Relaxed structures from a DFT study of the aqueous oxidation of the Ge-Si bond of Ge(SiH3)(OH)2-SiH3 (a cluster model of SiGe) by H2O2 with HCl; 3 further explicit waters, its parts already together, multistep oxidation

They can include metastable forms and fragments. Learned potentials proposed many of the starting structures.

The reactants' complex (1 Cl, 1 Ge, 17 H, 7 O and 2 Si atoms, singlet), relaxed in B3LYP-D4 in a continuum of water:
28
pbc="F F F"
O -0.138 0.043 1.273
Ge -1.156 1.357 0.519
O -1.861 0.548 -0.996
Si -2.94 1.719 2.089
Si 0.237 3.096 -0.384
O -0.758 -2.53 1.05
O -0.012 -2.954 -0.107
Cl 2.844 0.336 0.508
O 1.934 -0.165 -2.409
O 2.502 -2.776 0.657
O -0.345 -1.241 -2.02
H 0.82 0.119 1.031
H -2.72 0.121 -0.843
H -2.357 2.309 3.318
H -3.568 0.41 2.394
H -3.936 2.644 1.498
H -0.662 4.2 -0.804
H 1.168 3.576 0.663
H 0.974 2.573 -1.557
H -0.559 -1.548 1.109
H -0.216 -1.927 -1.277
H 0.949 -2.935 0.203
H 2.297 0.016 -1.504
H 2.557 -0.787 -2.817
H 2.678 -1.804 0.674
H 2.648 -3.075 1.569
H -0.959 -0.509 -1.638
H 0.579 -0.813 -2.199

The products' complex (1 Cl, 1 Ge, 17 H, 7 O and 2 Si atoms, singlet), relaxed in B3LYP-D4 in a continuum of water:
28
pbc="F F F"
O -1.509 0.692 -0.127
Ge 0.014 1.362 0.519
O -0.035 0.948 2.272
Si 0.327 3.665 -0.08
Si 2.549 0.533 -1.25
O -1.142 -2.842 -0.931
O 1.323 0.278 -0.155
Cl -3.134 -1.637 1.202
O 0.82 -2.251 0.542
O -1.106 -0.625 -2.528
O -0.402 -1.74 2.702
H -1.944 -0.03 0.397
H -1.87 -2.587 -0.314
H 1.723 4.024 0.252
H -0.645 4.442 0.721
H 0.06 3.78 -1.53
H 2.48 -0.521 -2.287
H 3.854 0.467 -0.552
H 2.379 1.871 -1.868
H -1.149 -2.122 -1.614
H 1.078 -1.327 0.254
H -1.868 -0.51 -3.114
H 0.363 -2.109 1.47
H 0.042 -2.538 -0.103
H 0.649 1.403 2.791
H -1.294 -0.058 -1.743
H -0.232 -0.767 2.706
H -1.33 -1.802 2.369

An intermediate (1 Cl, 1 Ge, 17 H, 7 O and 2 Si atoms, singlet), relaxed in B3LYP-D4 in a continuum of water:
28
pbc="F F F"
O -1.156 1.526 -0.608
Ge -1.694 0.905 1.231
O -0.732 -0.91 1.024
Si -3.855 -0.061 0.424
Si 2.583 0.679 2.723
O 1.762 -0.589 1.948
O 2.747 -1.456 1.327
Cl -0.487 -2.471 -1.578
O 2.137 -0.852 -1.185
O -1.795 0.11 -2.704
O 1.423 1.775 -0.812
H -1.446 0.996 -1.42
H -0.715 -1.403 0.153
H -3.744 -1.198 -0.532
H -4.694 0.989 -0.226
H -4.625 -0.554 1.603
H 1.474 1.466 3.301
H 3.467 0.114 3.765
H 3.366 1.446 1.733
H 1.734 0.857 -1.005
H 2.582 -1.268 0.354
H -2.744 -0.011 -2.866
H 2.793 -1.065 -1.868
H 1.332 -1.385 -1.409
H 0.208 -0.841 1.34
H -1.458 -0.781 -2.44
H -0.155 1.673 -0.698
H 1.694 2.308 -1.575

An intermediate (1 Cl, 1 Ge, 17 H, 7 O and 2 Si atoms, singlet), relaxed in B3LYP-D4 in a continuum of water:
28
pbc="F F F"
O 2.492 0.574 2.558
Ge 1.279 1.373 1.381
O -0.297 0.114 2.036
Si 0.543 3.114 2.971
Si 1.024 0.598 -1.48
O 0.725 -0.104 -3.058
O 0.373 0.955 -3.989
Cl -3.014 0.652 0.735
O 0.006 -2.397 1.011
O -1.503 -1.685 -2.942
O -2.084 -1.89 -0.493
H 3.015 -0.091 2.085
H -0.136 -0.816 1.732
H 0.496 2.629 4.382
H -0.819 3.619 2.63
H 1.457 4.295 2.942
H -0.259 1.256 -1.174
H 1.31 -0.694 -0.827
H 2.162 1.507 -1.711
H -1.263 -2.136 0.042
H 1.146 0.962 -4.584
H -1.825 -1.793 -1.502
H -0.07 -3.164 1.602
H 0.843 -2.515 0.53
H -1.184 0.357 1.644
H -0.67 -1.163 -3.062
H -1.326 -2.558 -3.328
H -2.42 -0.999 -0.131

An intermediate (1 Cl, 1 Ge, 17 H, 7 O and 2 Si atoms, singlet), relaxed in B3LYP-D4 in a continuum of water:
28
pbc="F F F"
O -0.302 1.41 -1.177
Ge -1.218 1.356 0.501
O -1.915 -0.637 0.184
Si -3.41 2.207 -0.369
Si 1.972 0.874 2.861
O 1.918 -0.447 1.797
O 3.103 -0.387 0.958
Cl -1.856 -1.072 -2.862
O 0.152 -2.257 0.817
O 1.924 0.137 -1.376
O 0.716 -2.062 -1.7
H -0.823 1.053 -1.921
H -2.023 -0.837 -0.786
H -3.384 3.7 -0.463
H -4.54 1.881 0.555
H -3.813 1.713 -1.72
H 0.764 0.682 3.689
H 3.21 0.776 3.666
H 1.949 2.142 2.102
H 0.497 -2.267 -0.726
H 2.703 -0.154 0.069
H 2.465 0.506 -2.092
H 0.122 -3.091 1.31
H 0.808 -1.672 1.269
H -1.235 -1.286 0.506
H 1.286 -1.194 -1.655
H 1.087 0.717 -1.294
H -0.158 -1.79 -2.14
